Relaxed structures from a DFT study of these cases:
- an inhibitor layer of butanethiol (bound by BuSH + OH* → C4H9S* + H2O) on hydroxylated wurtzite ZnO(0001), with 5.6 bridging OH per nm²
- a full inhibitor layer of butanethiol (bound by BuSH + OH* → C4H9S* + H2O) on hydroxylated wurtzite ZnO(0001), with 5.6 bridging OH per nm²

They can include metastable forms and reference structures, such as a clean host or a free molecule. Learned potentials proposed many of the starting structures, and made any amorphous part.

A slab (H16O72Zn64), relaxed in r2SCAN+rVV10 with the first 72 atoms held:
152
Lattice="12.9027 0 0 -6.4513 11.174 0 0 0 32.5" pbc="T T F"
H -0.041 1.796 6
H 6.411 1.796 6
H -1.653 4.59 6
H 4.798 4.59 6
H -3.266 7.383 6
H 3.185 7.383 6
H -4.879 10.177 6
H 1.572 10.177 6
O -0.044 1.796 6.964
O 3.194 1.811 6.997
O 6.407 1.796 6.964
O 9.645 1.811 6.997
O -1.657 4.589 6.964
O 1.581 4.605 6.997
O 4.794 4.589 6.964
O 8.033 4.605 6.997
O -3.27 7.383 6.964
O -0.032 7.398 6.997
O 3.182 7.383 6.964
O 6.42 7.398 6.997
O -4.883 10.176 6.964
O -1.644 10.192 6.997
O 1.569 10.176 6.964
O 4.807 10.192 6.997
Zn 4.696 0.817 7.592
Zn 11.148 0.817 7.592
Zn 1.662 0.919 7.625
Zn 8.113 0.919 7.625
Zn 3.084 3.61 7.592
Zn 9.535 3.61 7.592
Zn 0.049 3.712 7.625
Zn 6.5 3.712 7.625
Zn 1.471 6.404 7.592
Zn 7.922 6.404 7.592
Zn -1.564 6.506 7.625
Zn 4.887 6.506 7.625
Zn -0.142 9.197 7.592
Zn 6.309 9.197 7.592
Zn -3.177 9.299 7.625
Zn 3.275 9.299 7.625
O 1.54 0.836 9.559
O 7.991 0.836 9.559
O 4.808 0.884 9.586
O 11.26 0.884 9.586
O -0.073 3.629 9.559
O 6.379 3.629 9.559
O 3.196 3.677 9.586
O 9.647 3.677 9.586
O -1.686 6.423 9.559
O 4.766 6.423 9.559
O 1.583 6.471 9.586
O 8.034 6.471 9.586
O -3.298 9.216 9.559
O 3.153 9.216 9.559
O -0.03 9.264 9.586
O 6.421 9.264 9.586
Zn 3.163 1.796 10.166
Zn 9.615 1.796 10.166
Zn 1.551 4.59 10.166
Zn 8.002 4.59 10.166
Zn -0.062 7.383 10.166
Zn 6.389 7.383 10.166
Zn -1.675 10.177 10.166
Zn 4.776 10.177 10.166
Zn -0.034 1.787 10.272
Zn 6.417 1.787 10.272
Zn -1.647 4.58 10.272
Zn 4.804 4.58 10.272
Zn -3.26 7.374 10.272
Zn 3.191 7.374 10.272
Zn -4.873 10.168 10.272
Zn 1.578 10.168 10.272
O 3.118 1.761 12.127
O 9.569 1.763 12.127
O 1.505 4.555 12.126
O 7.956 4.556 12.127
O -0.108 7.348 12.127
O 6.342 7.349 12.127
O -1.72 10.142 12.127
O 4.73 10.143 12.127
O -0.019 1.807 12.23
O 6.432 1.808 12.23
O -1.632 4.6 12.23
O 4.819 4.602 12.23
O -3.245 7.394 12.23
O 3.206 7.395 12.23
O -4.857 10.187 12.23
O 1.593 10.189 12.231
Zn 4.769 0.853 12.676
Zn 11.22 0.854 12.676
Zn 3.156 3.646 12.675
Zn 9.607 3.647 12.676
Zn 1.543 6.439 12.675
Zn 7.994 6.441 12.676
Zn -0.069 9.233 12.677
Zn 6.381 9.234 12.676
Zn 1.561 0.857 12.96
Zn 8.012 0.858 12.959
Zn -0.052 3.65 12.959
Zn 6.398 3.652 12.959
Zn -1.665 6.443 12.96
Zn 4.785 6.445 12.961
Zn -3.278 9.237 12.959
Zn 3.173 9.238 12.959
O 4.75 0.839 14.602
O 11.199 0.842 14.602
O 3.137 3.631 14.601
O 9.586 3.636 14.602
O 1.524 6.424 14.601
O 7.973 6.429 14.602
O -0.088 9.218 14.602
O 6.361 9.222 14.602
O 1.575 0.865 14.968
O 8.025 0.869 14.967
O -0.039 3.658 14.968
O 6.411 3.661 14.968
O -1.651 6.452 14.969
O 4.798 6.455 14.97
O -3.263 9.246 14.969
O 3.186 9.249 14.968
Zn 3.234 1.826 15.308
Zn 9.684 1.83 15.308
Zn 1.621 4.618 15.307
Zn 8.07 4.623 15.307
Zn 0.009 7.412 15.308
Zn 6.457 7.416 15.308
Zn -1.604 10.206 15.307
Zn 4.845 10.209 15.307
Zn -0.205 1.702 15.568
Zn 6.247 1.703 15.566
Zn -1.818 4.495 15.568
Zn 4.631 4.496 15.569
Zn -3.431 7.289 15.569
Zn 3.019 7.29 15.569
Zn -5.044 10.082 15.568
Zn 1.409 10.085 15.565
O 4.583 2.607 16.699
O 11.034 2.612 16.699
O 2.971 5.396 16.699
O 9.42 5.405 16.699
O 1.362 8.187 16.699
O 7.808 8.197 16.699
O -0.252 10.985 16.697
O 6.196 10.991 16.698
H 10.915 2.552 17.65
H 9.301 5.345 17.65
H -0.367 10.914 17.647
H 6.079 10.929 17.65
H 4.468 2.542 17.65
H 2.858 5.326 17.65
H 1.251 8.115 17.65
H 7.691 8.136 17.65

A slab (C28H72O65S7Zn64), relaxed in r2SCAN+rVV10 with the first 72 atoms held:
236
Lattice="12.9027 0 0 -6.4513 11.174 0 0 0 32.5" pbc="T T F"
H -0.041 1.796 6
H 6.411 1.796 6
H -1.653 4.59 6
H 4.798 4.59 6
H -3.266 7.383 6
H 3.185 7.383 6
H -4.879 10.177 6
H 1.572 10.177 6
O -0.044 1.796 6.964
O 3.194 1.811 6.997
O 6.407 1.796 6.964
O 9.645 1.811 6.997
O -1.657 4.589 6.964
O 1.581 4.605 6.997
O 4.794 4.589 6.964
O 8.033 4.605 6.997
O -3.27 7.383 6.964
O -0.032 7.398 6.997
O 3.182 7.383 6.964
O 6.42 7.398 6.997
O -4.883 10.176 6.964
O -1.644 10.192 6.997
O 1.569 10.176 6.964
O 4.807 10.192 6.997
Zn 4.696 0.817 7.592
Zn 11.148 0.817 7.592
Zn 1.662 0.919 7.625
Zn 8.113 0.919 7.625
Zn 3.084 3.61 7.592
Zn 9.535 3.61 7.592
Zn 0.049 3.712 7.625
Zn 6.5 3.712 7.625
Zn 1.471 6.404 7.592
Zn 7.922 6.404 7.592
Zn -1.564 6.506 7.625
Zn 4.887 6.506 7.625
Zn -0.142 9.197 7.592
Zn 6.309 9.197 7.592
Zn -3.177 9.299 7.625
Zn 3.275 9.299 7.625
O 1.54 0.836 9.559
O 7.991 0.836 9.559
O 4.808 0.884 9.586
O 11.26 0.884 9.586
O -0.073 3.629 9.559
O 6.379 3.629 9.559
O 3.196 3.677 9.586
O 9.647 3.677 9.586
O -1.686 6.423 9.559
O 4.766 6.423 9.559
O 1.583 6.471 9.586
O 8.034 6.471 9.586
O -3.298 9.216 9.559
O 3.153 9.216 9.559
O -0.03 9.264 9.586
O 6.421 9.264 9.586
Zn 3.163 1.796 10.166
Zn 9.615 1.796 10.166
Zn 1.551 4.59 10.166
Zn 8.002 4.59 10.166
Zn -0.062 7.383 10.166
Zn 6.389 7.383 10.166
Zn -1.675 10.177 10.166
Zn 4.776 10.177 10.166
Zn -0.034 1.787 10.272
Zn 6.417 1.787 10.272
Zn -1.647 4.58 10.272
Zn 4.804 4.58 10.272
Zn -3.26 7.374 10.272
Zn 3.191 7.374 10.272
Zn -4.873 10.168 10.272
Zn 1.578 10.168 10.272
O 9.652 1.832 12.139
O 1.524 4.523 12.139
O -0.03 7.404 12.132
O 4.771 10.113 12.142
O -1.676 10.177 12.148
O 6.382 1.734 12.207
O -0.051 1.796 12.223
O 3.148 1.797 12.157
O -1.668 4.587 12.223
O 4.816 4.63 12.203
O 8.005 4.595 12.158
O -3.291 7.336 12.211
O 3.177 7.386 12.223
O 6.389 7.384 12.166
O -4.842 10.213 12.211
O 1.568 10.176 12.225
Zn 11.227 0.81 12.747
Zn 1.549 6.395 12.735
Zn 4.724 0.845 12.848
Zn 8.065 0.89 12.785
Zn 6.412 3.622 12.761
Zn 3.187 3.669 12.765
Zn -1.622 6.47 12.8
Zn -3.249 9.212 12.821
Zn -0.083 9.251 12.821
Zn 6.433 9.258 12.784
Zn 1.559 0.89 12.897
Zn -0.076 3.65 12.9
Zn 9.601 3.674 12.852
Zn 7.972 6.443 12.866
Zn 4.794 6.481 12.887
Zn 3.17 9.243 12.894
O 11.238 0.67 14.68
O 8.181 0.959 14.728
O 6.41 3.478 14.683
O 3.312 3.744 14.707
O 1.573 6.251 14.668
O -1.507 6.52 14.732
O -3.21 9.091 14.745
O 6.585 9.329 14.729
O 4.644 0.885 14.831
O 9.57 3.717 14.848
O -0.092 9.27 14.799
O 1.503 0.937 14.889
O -0.174 3.643 14.888
O 7.916 6.45 14.866
O 4.745 6.513 14.875
O 3.087 9.252 14.883
Zn 6.414 1.652 15.348
Zn 9.771 1.831 15.429
Zn 1.581 4.463 15.424
Zn 4.918 4.608 15.406
Zn -3.23 7.283 15.439
Zn 0.096 7.397 15.399
Zn 4.849 10.049 15.448
Zn -4.7 10.216 15.42
Zn 1.481 10.298 15.382
Zn -0.191 1.747 15.51
Zn 3.121 1.933 15.497
Zn 7.9 4.556 15.499
Zn -1.725 4.706 15.5
Zn 3.054 7.346 15.473
Zn 6.371 7.502 15.506
Zn -1.65 10.21 15.617
O 6.595 0.116 16.683
S 11.163 1.543 17.331
S 1.919 3.061 17.315
S 6.372 4.308 17.297
S -2.923 5.822 17.305
S 1.536 7.294 17.303
S 5.203 8.594 17.322
S -3.215 10.039 17.357
H 6.783 0.309 17.607
H 2.267 9.546 17.794
H 3.46 4.808 17.994
H 3.991 1.04 18.08
H -1.366 7.504 18.092
H 6.622 10.393 18.108
H -0.955 3.616 18.261
C 1.593 8.835 18.286
H 0.585 9.257 18.281
H 7.167 6.309 18.363
H 7.35 8.813 18.4
C 3.008 3.951 18.498
C -1.775 6.586 18.521
C 6.419 9.378 18.46
C 3.51 0.196 18.58
C -1.628 2.834 18.622
H 10.281 3.271 18.74
C 6.483 5.513 18.668
H -0.944 5.893 18.674
H 3.816 3.271 18.779
H 5.493 5.955 18.802
H 2.531 0.533 18.927
H -1.152 10.452 19.296
H 1.452 5.108 19.413
H -3.268 7.625 19.65
C 2.238 4.409 19.722
H 3.091 8.19 19.669
C 2.071 8.586 19.703
C -2.07 10.871 19.722
H -0.092 1.884 19.769
H 7.982 4.456 19.776
C -2.479 6.884 19.83
C -1.107 2.266 19.929
C 6.974 4.855 19.945
C 5.91 9.41 19.888
H 5.007 10.029 19.943
H 2.672 10.617 20.075
H 11.182 1.41 20.233
H 5.217 1.62 20.219
H 1.737 3.55 20.183
H 6.335 3.997 20.183
H -2.973 5.977 20.197
H 1.443 7.816 20.166
H 5.62 8.399 20.196
H -2.58 10.043 20.226
H 3.596 5.973 20.282
H -0.983 8.28 20.501
C 2.036 9.856 20.545
H 1.018 10.265 20.544
H -5.663 10.97 20.544
C 4.731 0.784 20.738
H -0.517 4.182 20.71
C 3.154 5.08 20.739
H -5.014 9.353 20.724
C 6.974 9.949 20.839
H 2.777 1.733 20.86
H 7.604 6.695 20.869
C -1.51 7.4 20.889
C -1.097 3.312 21.039
H 3.99 4.408 20.971
C 6.989 5.824 21.123
H -0.741 6.64 21.071
H -2.12 3.672 21.204
H 5.974 6.202 21.29
H 5.474 0.385 21.437
C 3.524 1.287 21.52
H 1.593 6.128 21.82
C 2.432 5.458 22.024
H -2.974 8.514 22.041
H 3.496 9.184 21.998
C 2.488 9.606 21.977
H 3.04 0.466 22.055
H 0.498 2.403 22.194
C -2.209 7.748 22.197
H 3.808 2.045 22.254
C -0.523 2.771 22.341
H 8.531 4.805 22.257
C 6.526 9.931 22.293
C 7.511 5.175 22.397
H 5.63 10.541 22.433
H 2.032 4.571 22.522
H 1.824 8.895 22.475
H -2.707 6.871 22.617
H 6.286 8.914 22.614
H 2.497 10.525 22.567
H 11.783 1.934 22.713
H 6.89 4.323 22.684
H 3.098 5.967 22.724
H -1.507 8.126 22.942
H -5.604 10.32 22.959
H -0.494 3.534 23.12
H 7.524 5.877 23.233
